Relaxed crystal structures

Ca5Se4S (Immm), relaxed in r2SCAN:
{"group": "Immm", "cell": {"a": 4.16, "b": 5.892, "c": 20.82}, "sites": [["Ca", "2a", 0, 0, 0], ["Ca", "4i", 0, 0, 0.2007], ["Ca", "4i", 0, 0, 0.4041], ["Se", "4j", 0.5, 0, 0.0994], ["Se", "4j", 0.5, 0, 0.3017], ["S", "2d", 0.5, 0, 0.5]]}

Ca5Te4S (Immm), relaxed in r2SCAN:
{"group": "Immm", "cell": {"a": 4.392, "b": 6.278, "c": 22.161}, "sites": [["Ca", "2a", 0, 0, 0], ["Ca", "4i", 0, 0, 0.2026], ["Ca", "4i", 0, 0, 0.4117], ["Te", "4j", 0.5, 0, 0.0991], ["Te", "4j", 0.5, 0, 0.3051], ["S", "2d", 0.5, 0, 0.5]]}

Mg5Te4S (Immm), relaxed in r2SCAN:
{"group": "Immm", "cell": {"a": 4.087, "b": 5.82, "c": 20.641}, "sites": [["Mg", "2a", 0, 0, 0], ["Mg", "4i", 0, 0, 0.2054], ["Mg", "4i", 0, 0, 0.4155], ["Te", "4j", 0.5, 0, 0.0984], ["Te", "4j", 0.5, 0, 0.3061], ["S", "2d", 0.5, 0, 0.5]]}

Mg5Te4S (Immm), relaxed in r2SCANh:
{"group": "Immm", "cell": {"a": 4.081, "b": 5.809, "c": 20.612}, "sites": [["Mg", "2a", 0, 0, 0], ["Mg", "4i", 0, 0, 0.2055], ["Mg", "4i", 0, 0, 0.4156], ["Te", "4j", 0.5, 0, 0.0984], ["Te", "4j", 0.5, 0, 0.3061], ["S", "2d", 0.5, 0, 0.5]]}

Mg5TeSe4 (Immm), relaxed in r2SCAN:
{"group": "Immm", "cell": {"a": 3.934, "b": 5.586, "c": 19.719}, "sites": [["Mg", "2a", 0, 0, 0], ["Mg", "4i", 0, 0, 0.1975], ["Mg", "4i", 0, 0, 0.3904], ["Se", "4j", 0.5, 0, 0.1021], ["Se", "4j", 0.5, 0, 0.2965], ["Te", "2d", 0.5, 0, 0.5]]}
